Relaxed surfaces of Pt3CdO6 (Cmmm)

Miller indices refer to the conventional cell with roughly a = 7.2 Å, b = 10.2 Å, c = 3.2 Å. A slab's termination, or an adsorbate's site, needn't be the most stable one. Unless it was free, the lattice is the bulk crystal's, which may come from another functional.

A (021) slab (4 Cd, 24 O and 12 Pt atoms), relaxed in r2SCAN:
40
Lattice="7.0137 0 0 -3.2933 6.1925 0 0 0 23.8887" pbc="T T F"
O -0.153 1.822 7.26
O 2.04 5.472 7.26
O 3.938 1.848 7.41
Cd 1.988 3.02 7.795
Pt -3.274 6.181 7.922
Pt -1.528 2.964 7.951
Pt 0.386 6.15 7.951
O 0.089 4.16 8.346
O 1.795 0.673 8.588
O 3.969 4.291 8.588
O 3.836 0.153 9.977
O 5.387 2.734 9.977
O 2.366 2.793 10.1
Pt 2.064 0.868 10.588
Pt 5.585 0.859 10.582
Cd 0.446 3.946 10.584
Pt 3.924 3.963 10.588
O -1.512 5.122 11.066
O 0.293 1.56 11.276
O 2.481 5.201 11.276
O 2.374 1.051 12.613
O 3.907 3.603 12.613
O 0.886 3.682 12.822
Pt 0.603 1.744 13.3
Pt 4.096 1.753 13.307
Pt 2.464 4.841 13.3
Cd -1.072 4.858 13.305
O -2.992 6.011 13.789
O -1.168 2.459 13.912
O 1.001 6.069 13.912
O 0.872 1.938 15.3
O 2.419 4.512 15.3
O -0.715 4.644 15.543
Pt -1.012 2.654 15.937
Pt 0.902 5.84 15.937
Pt 2.648 2.623 15.967
Cd -2.614 5.784 16.093
O 5.743 0.763 16.479
O 2.82 0.789 16.629
O 4.348 3.332 16.629

A (001) slab (4 Cd, 24 O and 12 Pt atoms), relaxed in r2SCAN with the first 20 atoms held:
40
Lattice="6.2475 0 0 -2.0707 5.8943 0 0 0 25.5371" pbc="T T F"
Pt 0 0 10.378
O 1.938 0.451 10.378
O -0.217 1.978 10.378
Cd 2.088 2.947 10.378
O 4.394 3.916 10.378
O 2.239 5.443 10.378
Pt 3.124 0 11.972
O 3.439 1.99 11.972
Pt -1.035 2.947 11.972
O 0.737 3.905 11.972
Pt 0 0 13.565
O 1.938 0.451 13.565
O -0.217 1.978 13.565
Cd 2.088 2.947 13.565
O 4.394 3.916 13.565
O 2.239 5.443 13.565
Pt 3.124 0 15.159
O 3.439 1.99 15.159
Pt -1.035 2.947 15.159
O 0.737 3.905 15.159
Cd 2.088 2.947 7.218
O 1.878 0.486 7.338
O -0.164 1.933 7.338
O 4.341 3.961 7.338
O 2.298 5.408 7.338
Pt 0 0 7.574
Pt 3.124 0 8.751
O 3.46 1.975 8.769
Pt -1.035 2.947 8.751
O 0.717 3.919 8.769
Pt 0 0 16.551
O 1.911 0.491 16.635
O -0.171 1.966 16.635
O 4.347 3.928 16.635
O 2.265 5.404 16.635
Cd 2.088 2.947 16.737
Pt 3.124 0 18.646
Pt -1.035 2.947 18.646
O 3.977 1.609 18.865
O 0.199 4.286 18.865
